Relaxed structures: amorphous SiO2/HfO2 with an oxide layer of 75% Y and 25% Yb

Each slab has the added oxide between SiO2 below and HfO2 above. Learned potentials melted, quenched and relaxed it. DFT then relaxed only its middle, for up to 12 steps.

A slab (Hf24O108Si24Y6Yb2), relaxed in r2SCAN:
164
Lattice="10.5 0 0 0 10.5 0 0 0 29" pbc="T T F"
O 6.974 1.133 5.14
O 4.211 0.313 5.321
O 9.504 0.503 5.33
O 8.792 3.213 5.33
O 1.548 0.157 5.365
Si 8.408 1.641 5.729
O 10.424 8.464 5.858
Si 5.689 0.572 5.991
Si 2.854 0.858 6.037
O 9.564 5.928 5.979
Si 0.152 10.073 6.024
O 3.076 2.492 6.112
Si 8.686 4.574 6.276
O 7.142 5.053 6.257
O 6.045 9.573 6.485
Si 9.586 7.378 6.755
O 4.683 4.481 6.874
O 8.088 7.968 6.855
O 5.433 1.809 7.028
Si 4.251 2.934 7.173
Si 5.97 5.375 7.321
O 8.391 1.663 7.364
O 5.741 6.997 7.4
Si 6.633 8.383 7.398
O 2.651 0.529 7.647
O 0.504 2.255 7.702
O 0.215 10.229 7.66
O 9.149 4.119 7.769
Si 9.465 2.589 8.166
Si 1.196 0.878 8.281
O 10.138 7.206 8.289
O 1.85 5.178 8.419
O 3.826 2.789 8.713
O 6.43 4.784 8.757
O 6.766 9.087 8.84
Si 0.92 6.436 9.089
Si 2.956 4.234 9.254
O 4.108 5.287 9.669
O 9.375 2.182 9.758
O 2.047 7.444 9.783
O 0.959 0.699 9.877
Si 5.589 4.676 10.167
O 8.826 10.151 10.219
O 0.225 5.67 10.341
Si 7.273 9.636 10.261
Si 9.933 0.823 10.526
O 2.109 3.745 10.616
O 5.248 3.332 10.895
O 6.344 0.284 10.961
O 6.325 5.739 11.14
O 7.065 8.293 11.143
Si 2.807 7.378 11.26
Si 1.164 4.906 11.423
O 4.444 7.514 11.375
Si 6.018 7.193 11.69
O 2.317 5.953 11.951
O 10.237 0.754 12.139
Y 3.674 2.38 12.115
O 2.255 8.55 12.196
Si 6.394 0.775 12.548
O 0.212 4.237 12.487
O 7.903 1.234 12.843
O 2.814 0.493 13.016
O 5.36 1.792 13.116
O 8.688 9.195 13.168
Si 9.129 0.3 13.324
O 6.482 7.271 13.281
O 6.157 9.895 13.435
Si 2.626 9.451 13.524
Si 7.232 8.701 13.751
O 2.96 3.163 13.956
Si 10.024 4.643 13.961
O 8.5 5.081 13.993
Y 1.193 1.433 14.425
O 3.824 8.764 14.402
O 1.296 9.547 14.452
O 0.539 5.757 14.632
O 9.66 0.606 14.775
O 10.38 3.286 14.818
O 5.306 4.67 15.104
Y 3.745 6.405 15.154
O 7.24 8.583 15.32
Yb 7.17 5.961 15.429
Y 0.203 7.872 15.532
Hf 4.115 3.141 15.649
Y 5.366 9.728 15.871
O 5.222 1.467 16.092
O 2.171 2.076 16.208
Yb 1.053 4.239 16.33
O 8.986 6.778 16.25
O 2.06 7.19 16.303
O 5.349 7.171 16.317
O 3.074 4.751 16.47
O 6.998 0.085 17.714
O 3.813 0.053 17.822
O 0.424 0.267 17.846
O 7.233 5.495 17.765
O 0.364 2.891 17.935
O 0.265 5.511 17.944
O 0.18 8.085 17.935
Y 8.992 1.434 17.953
O 7.153 2.745 17.974
O 3.885 2.753 17.979
Hf 2.051 1.404 18.193
Hf 5.541 1.445 18.225
Hf 8.967 6.746 18.25
O 7.299 8.002 18.152
Hf 1.887 6.879 18.279
Hf 5.655 6.855 18.294
O 3.766 7.711 18.31
Hf 7.239 4.079 19.427
O 2.212 5.224 19.436
O 5.333 5.202 19.402
Hf 0.19 4.104 19.532
Hf 3.773 9.361 19.534
Hf 0.236 9.458 19.491
Hf 7.251 9.45 19.528
O 8.973 0.018 19.584
Hf 3.754 3.963 19.582
O 8.949 5.246 19.658
O 2.07 10.499 19.725
O 5.482 0.041 19.763
O 2.019 2.69 19.93
O 9.04 2.783 19.904
O 5.533 2.73 19.99
O 1.871 8.019 19.966
O 5.573 8.024 20.005
O 9.082 8.01 19.974
O 0.269 3.903 21.623
O 3.761 3.903 21.62
O 7.273 3.901 21.623
O 0.268 9.151 21.616
O 3.765 9.15 21.615
O 7.273 9.15 21.617
O 0.266 1.374 21.818
O 3.764 1.374 21.815
O 7.269 1.373 21.812
O 0.265 6.622 21.816
O 3.767 6.623 21.816
O 7.265 6.621 21.812
Hf 2.015 2.49 22.107
Hf 5.516 2.487 22.099
Hf 9.018 2.491 22.105
Hf 2.015 7.737 22.097
Hf 5.517 7.737 22.1
Hf 9.016 7.739 22.098
Hf 0.265 5.152 23.209
Hf 3.764 5.151 23.207
Hf 7.266 5.153 23.206
Hf 0.266 10.399 23.203
Hf 3.765 10.398 23.202
Hf 7.268 10.402 23.202
O 2.015 1.045 23.633
O 5.517 1.046 23.625
O 9.015 1.048 23.632
O 2.018 3.855 23.583
O 5.513 3.856 23.571
O 9.021 3.857 23.581
O 2.014 6.298 23.63
O 5.517 6.299 23.633
O 9.012 6.3 23.63
O 2.018 9.102 23.572
O 5.517 9.105 23.571
O 9.019 9.105 23.573

A slab (Hf24O108Si24Y6Yb2), relaxed in r2SCAN:
164
Lattice="10.5 0 0 0 10.5 0 0 0 29" pbc="T T F"
O 3.003 5.303 5.493
O 2.218 7.992 5.527
O 0.328 6.162 5.726
O 0.389 10.054 5.763
O 3.948 2.685 6.047
Si 1.937 6.441 6.031
O 3.007 0.001 6.056
O 8.006 0.011 6.184
Si 4.059 4.326 6.339
O 5.602 4.932 6.273
O 9.13 8.247 6.252
Si 1.809 9.397 6.289
O 8.254 5.712 6.491
Si 9.46 9.825 6.547
Si 9.542 6.713 6.604
Si 3.913 1.186 6.766
O 5.473 0.71 6.922
Si 6.841 5.403 7.271
Si 6.946 0.243 7.428
O 2.064 6.485 7.657
O 3.537 4.511 7.82
O 1.465 8.93 7.851
O 9.767 10.467 8.037
O 6.519 6.773 8.094
O 10.076 6.903 8.131
O 3.166 1.264 8.211
O 7.048 4.171 8.326
O 6.835 9.361 8.298
O 7.665 1.368 8.379
Si 1.074 7.456 8.492
Si 9.141 1.09 9.053
Si 6.793 7.977 9.153
O 10.055 2.446 9.289
Si 3.958 4.348 9.416
Si 3.137 1.442 9.799
O 4.024 2.813 9.927
Si 6.868 4.199 9.961
O 5.373 4.922 10.023
O 1.336 7.045 10.008
O 5.429 8.347 10.041
O 8.026 7.819 10.167
O 3.651 0.028 10.387
O 9.079 0.4 10.522
O 1.75 1.864 10.499
O 6.764 2.715 10.531
O 3 5.121 10.509
Si 0.384 2.746 10.633
O 0.597 4.35 10.555
Si 1.48 5.657 10.836
O 7.952 4.958 10.906
Si 4.941 9.651 10.903
O 6.078 0.292 10.988
Si 6.306 1.72 11.716
Si 8.548 8.136 11.69
O 10.168 8.125 11.699
O 10.05 2.255 11.908
Si 9.112 0.861 12.104
O 8.102 9.534 12.321
O 1.234 6.098 12.358
O 4.624 9.112 12.378
O 5.036 2.258 12.538
Y 4.299 4.645 12.649
Si 7.821 5.252 12.562
O 2.117 8.554 12.601
O 7.657 1.517 12.662
O 8.072 6.897 12.656
Si 0.79 7.652 12.759
O 6.352 4.804 12.965
O 3.945 6.667 13.147
Si 3.588 8.218 13.238
O 9.851 0.347 13.492
O 8.854 4.723 13.698
O 3.203 3.499 14.038
O 1.983 0.914 14.077
Hf 3.9 1.51 14.22
O 0.313 7.639 14.293
Y 7.347 10.186 14.314
O 5.337 0.205 14.452
Si 0.45 0.907 14.615
O 3.567 8.556 14.84
O 0.045 2.464 15.036
Y 8.957 6.656 15.21
O 7.337 8.171 15.173
Y 8.541 3.269 15.508
Y 1.946 3.398 15.833
Yb 1.996 7.278 15.8
O 0.25 0.015 15.923
O 7.726 1.173 15.894
Yb 5.396 7.747 15.882
O 0.566 5.569 16.022
O 3.787 1.95 16.115
O 7.517 5.211 16.072
O 3.776 6.179 16.159
O 5.68 9.42 17.298
Hf 7.454 0.133 17.649
O 1.602 1.871 17.631
O 9.116 9.414 17.625
Y 3.948 0.408 17.741
O 9.232 4.111 17.659
O 9.107 6.722 17.708
O 2.107 9.628 17.703
O 2.204 4.403 17.778
O 5.557 4.35 17.85
O 5.758 6.848 17.815
Hf 0.323 0.207 17.938
O 1.966 6.963 17.894
Hf 7.378 5.364 18.067
Hf 0.355 5.548 18.09
Hf 3.912 5.575 18.113
O 8.956 1.364 18.283
O 6.064 1.376 18.444
Hf 9.112 8.155 19.244
Hf 2.099 2.913 19.316
Hf 5.665 8.257 19.301
Hf 2.161 8.363 19.335
Hf 5.461 3.017 19.366
Hf 9.327 2.951 19.354
O 3.986 9.325 19.445
O 7.349 9.374 19.447
O 7.421 3.766 19.507
O 0.335 9.319 19.5
O 0.436 4.137 19.585
O 3.787 4.132 19.639
O 3.756 1.622 19.663
O 7.425 6.726 19.742
O 3.89 6.828 19.722
O 0.437 1.55 19.828
O 0.263 6.79 19.76
O 2.117 2.663 21.422
O 5.614 2.663 21.418
O 9.115 2.665 21.419
O 2.117 7.91 21.405
O 5.62 7.914 21.404
O 9.123 7.911 21.402
O 2.118 0.136 21.609
O 5.617 0.137 21.613
O 9.12 0.137 21.607
O 2.12 5.381 21.605
O 5.618 5.384 21.597
O 9.119 5.383 21.602
Hf 0.368 1.252 21.901
Hf 3.868 1.252 21.905
Hf 7.369 1.252 21.902
Hf 0.37 6.498 21.885
Hf 3.869 6.5 21.884
Hf 7.369 6.501 21.883
Hf 2.119 3.916 23.003
Hf 5.618 3.919 22.998
Hf 9.117 3.917 23.001
Hf 2.118 9.159 22.993
Hf 5.619 9.161 22.994
Hf 9.12 9.16 22.99
O 0.364 2.618 23.375
O 3.87 2.621 23.378
O 7.366 2.623 23.374
O 0.369 5.061 23.419
O 3.87 5.065 23.419
O 7.365 5.067 23.417
O 0.368 7.862 23.361
O 3.872 7.867 23.356
O 7.371 7.868 23.356
O 0.368 10.305 23.422
O 3.865 10.308 23.428
O 7.372 10.309 23.423

A slab (Hf24O108Si24Y6Yb2), relaxed in r2SCAN:
164
Lattice="10.5 0 0 0 10.5 0 0 0 29" pbc="T T F"
O 2.867 2.865 5.215
O 5.545 3.432 5.182
O 0.218 3.483 5.177
O 0.972 0.906 5.313
O 7.656 1.917 5.25
O 0.403 8.743 5.37
O 8.999 10.304 5.37
O 10.279 6.094 5.487
O 8.203 4.44 5.586
Si 1.363 2.436 5.704
Si 7.058 3.302 5.798
Si 9.795 4.607 5.937
O 2.228 7.192 5.9
Si 0.024 10.211 5.892
Si 7.805 0.562 6.115
Si 4.264 2.882 6.061
Si 0.621 7.326 6.111
O 6.435 10.212 6.111
O 4.045 9.175 6.36
O 4.459 1.349 6.59
Si 3.308 7.849 6.909
Si 5.028 10.358 6.893
O 4.31 6.599 7.199
O 1.403 2.57 7.325
O 4.238 3.925 7.319
O 6.815 3.069 7.369
O 10.083 4.404 7.549
O 0.079 10.281 7.529
O 8.265 0.832 7.66
O 2.075 5.135 7.73
O 0.199 7.421 7.695
Si 3.682 5.298 7.952
Si 1.043 3.939 8.125
O 2.537 8.238 8.297
O 5.268 10.115 8.473
Si 9.358 0.05 8.581
Si 6.991 3.442 8.923
Si 1.148 7.758 8.914
O 8.986 9.094 9.116
O 6.866 5.037 9.23
O 8.493 3.073 9.36
O 3.867 5.684 9.521
O 0.648 3.473 9.643
O 9.991 1.018 9.72
O 5.831 2.603 9.66
Si 5.363 9.586 10.013
Si 9.825 2.597 10.11
O 4.398 8.3 10.22
O 0.858 7.499 10.39
O 6.836 9.141 10.433
O 8.241 6.952 10.54
Si 8.342 8.589 10.555
Si 7.152 5.754 10.677
Si 4.261 6.739 10.764
O 5.043 0.381 10.931
Si 5.517 1.951 11.126
O 5.756 6.315 11.246
O 9.505 2.65 11.692
O 7.736 4.658 11.715
O 9.207 9.207 11.711
O 6.953 2.095 11.893
O 3.19 6.694 11.933
O 4.375 2.608 11.986
Si 8.074 3.174 12.347
Y 1.16 6.728 12.547
O 0.717 4.644 12.803
Y 10.346 10.425 13.085
O 1.302 1.812 13.215
Si 1.181 3.397 13.705
O 0.49 8.445 13.744
O 8.429 0.714 13.751
Y 3.645 1.756 13.799
O 8.219 3.413 13.917
O 2.726 3.694 14.191
O 5.722 10.192 14.576
Si 7.367 10.344 14.614
O 7.956 8.845 14.791
O 0.246 3.382 15.101
Y 7.831 5.263 15.133
O 5.749 5.986 15.145
O 5.001 2.595 15.349
O 10.021 6.084 15.397
O 0.04 0.222 15.494
Yb 9.018 2.039 15.587
Yb 9.91 8.216 15.644
O 3.333 0.514 15.681
Y 4.114 4.582 15.679
O 2.303 5.964 15.915
Y 5.982 8.038 15.939
O 7.392 0.69 16.028
O 1.672 8.658 16.448
Hf 5.361 0.964 16.498
O 7.858 3.656 16.499
Hf 0.716 4.861 16.462
Hf 1.669 0.091 16.579
O 7.854 7.059 16.569
O 2.136 3.36 16.951
Hf 2.591 7.239 17.525
O 5.328 9.704 17.523
O 4.528 7.35 17.553
O 9.489 2.012 17.91
O 9.879 8.253 17.911
O 4.105 4.491 18.045
O 9.644 4.939 18.039
O 6.478 1.81 18.063
O 3.831 1.803 18.163
O 1.513 5.732 18.332
Si 2.992 3.232 18.359
Hf 8.351 6.907 18.448
O 1.182 0.208 18.544
Hf 7.967 3.353 18.451
O 7.076 5.319 18.677
O 7.015 8.103 19.178
O 2.191 8.277 19.188
Hf 5.133 8.572 19.277
O 1.601 3.197 19.389
Hf 0.099 1.593 19.501
Hf 5.288 1.71 19.649
Hf 5.361 4.982 19.642
Hf 0.349 8.797 19.555
Hf 0.327 4.947 19.681
O 6.606 3.299 19.99
O 4.09 3.332 20.144
O 9.513 3.366 20.111
O 4.494 6.76 20.117
O 9.813 6.816 20.066
O 4.583 10.342 20.121
O 9.696 10.393 20.146
O 0.285 1.59 21.755
O 5.534 1.589 21.753
O 0.287 5.09 21.756
O 5.537 5.091 21.755
O 0.286 8.589 21.754
O 5.536 8.589 21.755
O 3.007 1.587 21.949
O 8.258 1.587 21.948
O 3.007 5.086 21.95
O 8.258 5.086 21.95
O 3.008 8.585 21.95
O 8.257 8.586 21.95
Hf 4.121 3.336 22.238
Hf 9.373 3.336 22.238
Hf 4.122 6.836 22.239
Hf 9.372 6.837 22.238
Hf 4.121 10.337 22.237
Hf 9.371 10.337 22.237
Hf 1.536 1.585 23.338
Hf 6.785 1.585 23.338
Hf 1.536 5.085 23.341
Hf 6.786 5.085 23.34
Hf 1.536 8.583 23.34
Hf 6.786 8.584 23.338
O 0.239 3.339 23.712
O 5.49 3.339 23.71
O 0.239 6.84 23.714
O 5.489 6.839 23.714
O 0.24 10.339 23.712
O 5.489 10.34 23.711
O 2.682 3.335 23.764
O 7.932 3.335 23.763
O 2.68 6.833 23.763
O 7.93 6.834 23.762
O 2.681 10.335 23.761
O 7.931 10.335 23.761

A slab (Hf24O108Si24Y6Yb2), relaxed in r2SCAN:
164
Lattice="10.5 0 0 0 10.5 0 0 0 29" pbc="T T F"
O 1.528 5.65 5.148
O 10.086 7.745 5.247
O 2.357 2.89 5.349
O 7.409 8.107 5.336
O 4.692 8.739 5.289
O 2.846 0.21 5.397
O 0.362 1.265 5.423
O 3.949 4.829 5.773
Si 0.961 7.053 5.83
O 2.122 8.178 5.768
O 8.904 10.155 5.817
Si 1.901 1.433 5.911
Si 2.369 4.428 5.903
O 8.444 2.309 6.049
Si 8.849 8.543 5.969
Si 3.306 9.261 5.995
O 6.804 4.389 6.062
Si 5.981 8.136 6.099
Si 9.491 1.085 6.269
Si 5.364 5.053 6.543
O 5.612 6.641 6.582
Si 8.04 3.655 6.872
O 9.398 4.539 7.124
O 0.579 6.617 7.347
O 1.598 4.3 7.359
O 6.166 9.104 7.407
O 1.927 1.31 7.544
O 8.875 8.168 7.543
O 3.611 9.394 7.595
O 9.86 1.13 7.856
Si 0.256 5.11 7.862
O 5.057 4.369 7.974
O 7.438 3.297 8.349
Si 4.966 9.235 8.486
Si 0.757 1.27 8.661
Si 9.606 8.969 8.961
O 5.165 0.222 9.121
Si 6.161 3.898 9.148
O 0.416 10.028 9.07
O 0.315 5.275 9.445
O 4.623 8.171 9.666
O 8.326 9.57 9.804
O 0.999 2.242 9.853
O 10.028 7.701 9.88
O 6.604 5.249 10.004
O 2.128 7.307 9.987
O 5.788 2.626 10.1
Si 0.69 6.662 10.247
Si 5.398 1.062 10.464
Si 3.514 7.654 10.793
Si 7.56 9.361 11.222
O 6.45 0.092 11.314
O 4.015 1.281 11.3
O 10.006 3.677 11.339
Si 6.962 6.131 11.337
O 4.002 6.158 11.261
O 6.993 7.781 11.266
Si 0.434 2.379 11.366
O 9.987 1.128 11.707
O 0.517 6.148 11.793
O 8.421 5.708 11.95
O 3.278 8.647 12.031
Si 9.895 5.035 12.185
O 1.759 2.477 12.283
O 4.092 3.695 12.406
Si 3.382 2.241 12.455
O 8.548 9.595 12.545
Si 4.38 5.297 12.586
O 6.051 5.481 12.556
Si 9.566 0.311 13.055
O 9.936 4.605 13.712
O 0.485 10.307 13.713
O 3.523 1.39 13.826
O 3.738 5.821 13.931
Y 2.617 9.642 13.872
O 8.875 1.28 14.171
Y 7.793 5.406 14.474
O 6.655 7.218 14.651
O 9.372 6.635 15.331
Y 0.669 5.256 15.412
O 2.995 8.185 15.502
Yb 8.168 8.395 15.486
Y 4.826 6.607 15.639
Y 0.311 1.214 15.672
O 6.257 4.842 15.835
O 2.354 0.224 15.964
Yb 7.547 1.174 16.035
Y 3.789 1.999 16.02
O 2.526 3.916 16.025
O 6.512 9.851 16.008
O 9.382 10.074 16.091
O 10.211 3.512 16.271
O 5.826 2.356 16.439
Hf 2.87 9.095 17.272
O 4.734 7.987 17.476
O 8.045 2.834 17.642
O 0.939 5.721 17.648
O 7.972 8.19 17.641
O 0.38 0.743 17.747
Hf 6.327 4.085 17.694
O 4.477 5.38 17.748
O 0.919 8.565 17.738
O 4.377 0.033 17.811
O 7.994 5.337 17.903
O 7.832 0.269 18.02
Hf 2.626 4.405 17.986
Hf 6.191 9.407 18.013
Hf 9.666 9.557 18.119
O 3.627 2.695 18.18
Hf 9.681 4.088 18.191
O 1.114 3.336 18.708
O 2.83 7.964 19.143
O 6.04 2.694 19.291
Hf 4.547 6.78 19.308
Hf 7.959 6.792 19.323
Hf 0.964 7.01 19.272
Hf 4.429 1.339 19.385
Hf 7.786 1.676 19.422
Hf 0.753 1.57 19.474
O 6.232 7.975 19.509
O 9.676 7.994 19.498
O 9.478 2.739 19.688
O 6.108 0.172 19.822
O 2.566 0.577 19.832
O 2.688 5.508 19.783
O 6.184 5.458 19.773
O 9.742 5.509 19.787
O 9.654 0.197 19.874
O 0.895 1.419 21.475
O 4.396 1.418 21.477
O 7.898 1.42 21.476
O 0.898 6.667 21.474
O 4.397 6.668 21.472
O 7.896 6.67 21.474
O 0.9 4.141 21.671
O 4.399 4.141 21.671
O 7.898 4.143 21.67
O 0.903 9.393 21.672
O 4.399 9.391 21.672
O 7.899 9.393 21.671
Hf 2.651 0.006 21.962
Hf 6.149 0.007 21.961
Hf 9.65 0.006 21.959
Hf 2.649 5.256 21.958
Hf 6.149 5.256 21.958
Hf 9.649 5.256 21.957
Hf 0.899 2.67 23.059
Hf 4.399 2.671 23.061
Hf 7.899 2.671 23.059
Hf 0.9 7.92 23.058
Hf 4.399 7.918 23.059
Hf 7.898 7.92 23.058
O 2.647 1.378 23.431
O 6.149 1.378 23.431
O 9.649 1.374 23.431
O 2.651 6.627 23.428
O 6.147 6.627 23.429
O 9.648 6.624 23.429
O 2.649 3.819 23.488
O 6.149 3.818 23.485
O 9.649 3.816 23.482
O 2.65 9.068 23.49
O 6.149 9.067 23.487
O 9.649 9.064 23.482

A slab (Hf24O108Si24Y6Yb2), relaxed in r2SCAN:
164
Lattice="10.5 0 0 0 10.5 0 0 0 29" pbc="T T F"
O 2.196 9.582 5.114
O 3.457 1.497 5.254
O 4.907 9.695 5.273
O 2.229 6.995 5.399
O 3.56 4.339 5.497
O 10.252 8.343 5.63
Si 3.481 10.419 5.685
Si 1.383 8.343 5.833
O 7.583 8.795 5.884
Si 3.714 2.834 6.183
Si 2.72 5.62 6.163
Si 6.082 9.27 6.349
O 10.402 2.577 6.394
O 9.355 0.16 6.469
O 1.267 4.969 6.484
Si 9.071 9.065 6.54
O 5.261 2.635 6.704
O 6.335 0.138 7.165
Si 0.986 3.529 7.158
O 5.471 8.047 7.213
Si 9.438 1.567 7.25
O 2.467 2.821 7.28
O 3.37 10.364 7.325
O 7.912 2.169 7.403
O 3.667 6.087 7.41
O 1.453 8.596 7.439
Si 6.341 1.71 7.52
O 9.073 8.654 8.129
Si 4.519 7.212 8.222
Si 2.511 9.425 8.343
O 0.241 3.894 8.531
O 10.253 1.353 8.644
O 9.43 6.233 8.87
O 3.45 8.221 8.933
O 5.831 1.739 9.069
O 5.289 6.399 9.354
Si 9.537 7.767 9.385
O 1.785 10.342 9.425
Si 10.415 5.106 9.589
Si 0.413 0.589 9.897
O 0.552 8.02 9.931
O 1.382 5.686 10.193
O 4.746 10.087 10.301
Si 5.358 1.135 10.508
O 9.855 10.142 10.646
O 8.678 7.601 10.824
O 9.472 4.932 10.943
Si 1.535 7.181 10.919
O 0.914 1.722 10.965
Si 5.384 6.191 10.971
O 6.884 5.59 11.178
O 4.321 2.087 11.271
O 2.819 8.099 11.28
O 6.749 0.99 11.383
Si 4.26 8.934 11.373
Si 8.385 6.05 11.511
O 5.348 7.739 11.546
O 4.272 5.248 11.629
O 9.11 2.008 12.251
Si 0.214 1.756 12.441
Y 3.271 3.519 12.424
O 0.761 7.061 12.361
Yb 9.622 9.12 12.445
Si 7.723 1.259 12.626
O 4.204 9.844 12.697
O 8.5 6.347 13.084
O 0.342 0.342 13.235
O 1.04 2.939 13.177
O 8.005 10.29 13.364
O 7.044 2.301 13.681
Si 1.001 7.145 14.013
O 4.628 1.534 14.206
Si 4.269 10.439 14.17
O 2.587 7.285 14.314
O 0.073 8.454 14.301
O 3.01 4.225 14.531
O 0.321 5.861 14.76
Si 5.967 2.252 14.874
O 2.885 10.106 14.89
Y 8.654 5.659 15.082
O 5.262 9.47 15.059
Y 0.982 3.734 15.234
Y 0.729 10.334 15.433
O 5.676 3.674 15.534
Y 7.459 9.793 15.559
O 9.238 3.636 15.733
Hf 3.524 8.244 15.789
O 9.15 0.607 16.139
O 6.475 1.286 16.086
Yb 4.12 5.024 16.06
O 8.451 7.623 16.132
O 1.345 1.803 16.272
O 5.231 6.986 16.277
O 1.771 8.723 16.557
O 2.751 6.423 16.956
Hf 9.018 2.256 17.256
O 0.546 3.804 17.748
O 3.631 0.988 17.828
O 3.571 3.661 17.797
O 7.353 3.682 17.834
O 7.079 9.087 17.816
Y 5.559 2.19 17.975
Hf 8.882 7.877 18.031
O 3.907 8.644 17.957
O 10.484 9.089 17.988
Hf 1.942 2.162 18.136
Hf 1.646 7.555 18.171
Hf 5.642 7.569 18.152
O 10.333 6.497 18.403
O 7.724 1.232 18.562
O 10.409 1.436 18.572
O 7.519 6.6 18.794
O 5.154 5.834 18.945
Hf 7.119 4.73 19.439
Hf 0.331 4.785 19.423
Hf 3.707 10.16 19.368
Hf 3.619 4.729 19.525
O 2.079 5.995 19.542
Hf 0.268 10.247 19.553
Hf 7.064 10.207 19.556
O 2.018 0.765 19.679
O 5.372 0.75 19.66
O 1.887 8.79 19.87
O 8.88 9.095 19.939
O 1.937 3.466 19.966
O 5.448 3.561 19.971
O 8.989 4.002 19.955
O 5.503 8.713 19.958
O 0.192 4.766 21.618
O 3.691 4.765 21.62
O 7.194 4.767 21.619
O 0.192 10.014 21.601
O 3.689 10.013 21.6
O 7.191 10.014 21.602
O 0.194 2.243 21.809
O 3.696 2.241 21.809
O 7.196 2.243 21.81
O 0.193 7.488 21.801
O 3.694 7.489 21.803
O 7.193 7.488 21.802
Hf 1.945 3.357 22.105
Hf 5.445 3.357 22.106
Hf 8.944 3.359 22.105
Hf 1.943 8.606 22.085
Hf 5.444 8.605 22.085
Hf 8.944 8.604 22.085
Hf 0.194 0.768 23.188
Hf 3.695 0.767 23.188
Hf 7.195 0.768 23.189
Hf 0.193 6.024 23.198
Hf 3.693 6.025 23.199
Hf 7.193 6.025 23.199
O 1.945 1.918 23.625
O 5.446 1.917 23.627
O 8.944 1.917 23.627
O 1.941 4.733 23.574
O 5.443 4.733 23.573
O 8.942 4.733 23.574
O 1.942 7.174 23.618
O 5.443 7.175 23.62
O 8.943 7.174 23.62
O 1.945 9.98 23.553
O 5.442 9.979 23.552
O 8.946 9.978 23.553

A slab (Hf24O108Si24Y6Yb2), relaxed in r2SCAN:
164
Lattice="10.5 0 0 0 10.5 0 0 0 29" pbc="T T F"
O 2.8 1.732 5.047
O 3.78 4.45 5.141
O 2.109 9.531 5.28
O 5.702 6.305 5.396
O 2.849 6.98 5.473
Si 3.501 2.99 5.83
Si 4.111 5.93 5.791
O 8.087 7.658 5.866
Si 2.239 0.499 5.978
Si 1.842 8.138 6.122
O 0.204 7.961 6.178
O 4.866 2.257 6.32
O 8.111 5.045 6.268
Si 7.133 6.383 6.268
O 0.777 1.049 6.405
O 9.102 10.183 6.383
Si 9.228 8.556 6.635
O 8.94 2.442 6.693
Si 9.775 1.052 6.992
O 2.535 3.349 7.094
O 3.264 0.193 7.259
Si 8.142 3.76 7.293
O 4.159 5.885 7.415
O 6.579 3.515 7.571
O 2.259 8.384 7.69
Si 5.511 2.351 7.794
O 6.653 6.576 7.81
O 4.837 8.443 7.824
O 8.918 8.432 8.226
Si 3.508 9.333 8.153
Si 5.133 6.892 8.258
O 6.283 1.079 8.44
O 9.939 0.973 8.612
Si 2.794 3.078 8.664
O 8.663 4.085 8.804
O 4.367 2.756 8.863
O 1.878 1.882 9.143
O 2.598 4.476 9.504
O 4.427 6.636 9.707
O 3.577 9.622 9.734
Si 6.866 0.399 9.838
Si 0.459 1.434 9.774
Si 8.584 8.145 9.76
O 7.41 9.332 9.897
O 8.179 6.578 9.989
Si 8.018 4.955 10.118
Si 3.178 5.756 10.309
O 6.418 4.789 10.536
O 10.022 8.221 10.546
O 7.835 1.414 10.555
O 10.458 2.705 10.576
O 1.838 6.607 10.69
O 0.792 0.222 10.766
O 5.533 0.503 10.875
Si 4.311 9.949 11.157
O 8.757 4.37 11.445
Si 0.698 7.537 11.432
O 3.914 5.201 11.698
Si 9.775 3.188 11.949
O 5.004 8.699 11.88
Si 5.62 5.111 11.975
O 3.181 0.189 12.061
O 1.536 8.721 12.138
Si 1.59 10.338 12.125
Y 6.832 2.018 12.393
O 6.074 6.511 12.636
O 0.01 6.675 12.628
O 7.704 8.678 12.616
O 8.995 2.062 12.823
O 0.438 3.694 12.93
O 5.788 3.819 12.895
Si 6.204 8.141 12.894
O 0.757 0.48 13.351
Yb 2.337 4.613 13.42
Y 9.017 10.125 13.627
O 2.695 2.569 13.779
O 6.989 0.605 13.996
Si 0.297 7.049 14.213
O 1.875 6.589 14.324
O 5.783 8.617 14.398
Hf 0.838 2.182 14.596
O 10.438 8.588 14.562
O 3.78 4.795 15.016
O 9.765 6.32 15.28
O 1.105 4.064 15.363
Y 3.816 2.683 15.598
Hf 6.398 10.095 15.577
O 9.572 2.198 15.681
O 8.427 9.808 15.798
Hf 3.114 6.327 16.047
O 5.337 1.23 16.15
O 1.897 1.53 16.174
Y 9.71 4.353 16.236
O 4.779 7.202 16.467
Yb 9.674 8.175 16.644
O 1.475 7.317 16.808
Y 8.892 0.983 17.456
O 6.871 4.844 17.729
O 0.217 10.1 17.728
O 6.736 10.326 17.685
O 3.701 2.659 17.824
O 7.495 7.626 17.805
O 3.197 5.481 17.932
Hf 5.86 6.553 17.969
O 3.595 0.056 18.105
O 0.161 4.956 18.057
Hf 1.921 1.323 18.179
Hf 5.389 1.312 18.307
O 7.332 2.237 18.426
O 10.431 2.203 18.438
Hf 1.343 6.528 18.598
O 10.106 7.632 18.776
O 5.12 7.969 19.249
Hf 3.633 4.01 19.448
Y 7.093 9.089 19.442
Hf 6.994 3.91 19.481
Hf 0.196 3.756 19.637
O 2.044 8.081 19.633
Hf 0.229 9.334 19.585
Hf 3.676 9.262 19.615
O 2.039 2.747 19.65
O 5.245 2.779 19.748
O 5.392 5.306 19.894
O 8.952 10.274 19.939
O 5.355 0.026 20.033
O 1.832 0.087 20.008
O 8.849 4.615 20.046
O 1.803 5.183 20.11
O 0.117 4.002 21.695
O 3.618 4.001 21.691
O 7.118 3.999 21.693
O 3.619 9.249 21.692
O 7.117 9.25 21.693
O 0.117 9.251 21.691
O 0.118 1.278 21.889
O 3.618 1.276 21.887
O 7.119 1.277 21.889
O 0.119 6.529 21.885
O 3.618 6.527 21.889
O 7.119 6.526 21.889
Hf 1.867 0.165 22.174
Hf 5.368 0.164 22.176
Hf 8.867 0.166 22.176
Hf 1.867 5.415 22.177
Hf 5.368 5.415 22.177
Hf 8.869 5.414 22.176
Hf 0.118 2.75 23.277
Hf 3.618 2.75 23.275
Hf 7.118 2.752 23.277
Hf 0.119 8 23.275
Hf 3.619 8.001 23.276
Hf 7.12 7.999 23.276
O 1.871 4.045 23.649
O 5.364 4.045 23.65
O 1.866 9.295 23.647
O 5.368 9.295 23.649
O 8.867 9.295 23.649
O 1.867 1.604 23.699
O 5.368 1.604 23.701
O 8.869 1.606 23.701
O 8.865 4.046 23.651
O 1.867 6.854 23.701
O 5.369 6.854 23.701
O 8.871 6.854 23.701
